Relaxed structures from a DFT study of the aqueous equilibrium [B(HO2)(OH)3]⁻ + H2O2 ⇌ [B(HO2)2(OH)2]⁻ + H2O; ligand, in any protonation state: peroxide

They can include metastable forms and fragments. Learned potentials proposed many of the starting structures.

A dissolved species (1 B, 4 H and 6 O atoms, charge -1, singlet), relaxed in B3LYP-D4 in a continuum of water:
11
pbc="F F F"
B -0.359 0.2 -0.008
O 1.579 1.276 0.993
O 0.358 0.537 1.261
O 0.918 -1.821 -0.364
O 0.538 -0.546 -0.952
O -1.511 -0.577 0.412
O -0.724 1.413 -0.705
H -1.241 -1.447 0.738
H -1.231 1.219 -1.506
H 1.279 2.201 1.016
H 0.394 -2.454 -0.885

A dissolved species (1 B, 4 H and 6 O atoms, charge -1, singlet), relaxed in B3LYP-D4 in a continuum of water:
11
pbc="F F F"
B -0.306 -0.321 0.146
O -0.681 1.916 0.974
O -0.82 1.049 -0.187
O 0.9 -0.463 -1.948
O -0.213 -0.997 -1.183
O 0.967 -0.236 0.847
O -1.294 -1.041 0.915
H -0.915 -1.841 1.305
H 1.672 0.005 0.227
H 0.192 1.639 1.322
H 0.499 0.291 -2.417

A dissolved species (1 B, 4 H and 6 O atoms, charge -1, singlet), relaxed in B3LYP-D4 in a continuum of water:
11
pbc="F F F"
B 0.075 -0.415 0.049
O -0.402 0.662 2.161
O -0.983 0.252 0.891
O -0.817 0.725 -1.887
O -0.595 -0.576 -1.275
O 0.416 -1.741 0.512
O 1.287 0.383 0.016
H 0.455 1.041 1.877
H -0.204 0.699 -2.643
H -0.375 -2.223 0.79
H 1.144 1.195 -0.492

A dissolved species (1 B, 4 H and 6 O atoms, charge -1, singlet), relaxed in B3LYP-D4 in a continuum of water:
11
pbc="F F F"
B 0.073 -0.603 0.326
O -0.579 1.728 0.692
O -0.76 0.353 1.139
O -0.837 0.36 -1.696
O -0.617 -0.888 -0.991
O 0.012 -1.884 0.986
O 1.419 -0.101 0.135
H -0.849 1.667 -0.25
H -0.022 0.463 -2.221
H 0.72 -1.957 1.641
H 1.441 0.862 0.238

A dissolved species (1 B, 2 H and 5 O atoms, charge -1, singlet), relaxed in B3LYP-D4 in a continuum of water:
8
pbc="F F F"
B 0.318 -0.025 0.193
O 0.335 -1.322 -0.468
O -0.788 -0.936 0.508
O -0.036 1.168 -0.563
O -1.161 0.91 -1.435
O 1.308 0.36 1.123
H -1.678 0.254 -0.919
H 1.702 -0.407 1.561

A dissolved species (1 B, 2 H and 5 O atoms, charge -1, singlet), relaxed in B3LYP-D4 in a continuum of water:
8
pbc="F F F"
B -0.177 -0.424 -0.117
O -0.621 -0.957 1.154
O -1.334 0.238 0.503
O 1.035 0.38 -0.191
O 1.096 1.337 0.897
O -0.288 -1.239 -1.265
H 0.144 -0.854 -2.04
H 0.145 1.519 1.06

A dissolved species with 12 outer waters (1 B, 28 H and 18 O atoms, charge -1, singlet), relaxed in B3LYP-D4 in a continuum of water:
47
pbc="F F F"
B 0.5 -0.078 0.152
O 0.024 1.612 1.826
O 0.008 1.314 0.413
O 1.464 0.715 -1.926
O 0.504 -0.189 -1.334
O 1.82 -0.232 0.742
O -0.466 -1.082 0.58
H -0.153 -1.636 1.329
H 2.307 -1 0.361
H 0.913 2.032 1.932
H 0.875 1.313 -2.475
O 2.691 2.236 1.522
H 3.259 2.153 2.302
H 2.598 1.316 1.174
O -0.192 2.309 -3.271
H -0.686 1.795 -3.928
H -0.845 2.49 -2.54
O -2.609 2.224 2.36
H -2.759 2.203 3.317
H -1.635 2.136 2.255
O 3.087 -1.23 -2.935
H 3.929 -0.858 -3.237
H 2.535 -0.45 -2.682
O -3.05 -0.246 1.078
H -2.967 0.6 1.572
H -2.117 -0.534 0.928
O -3.636 0.635 -1.482
H -3.504 0.286 -0.567
H -3.014 0.1 -2.03
O 3.147 -2.35 -0.421
H 4.063 -2.447 -0.121
H 3.214 -2.001 -1.345
O -1.726 -0.859 -2.856
H -1.858 -1.701 -2.366
H -0.928 -0.495 -2.412
O -1.729 -2.95 -0.993
H -1.262 -2.29 -0.422
H -2.587 -3.084 -0.564
O -1.803 2.684 -1.129
H -2.528 2.027 -1.268
H -1.189 2.225 -0.509
O 0.267 -2.698 2.724
H -0.482 -2.769 3.335
H 0.881 -2.047 3.142
O 2.048 -0.722 3.41
H 1.965 -0.461 2.456
H 1.628 -0.001 3.902
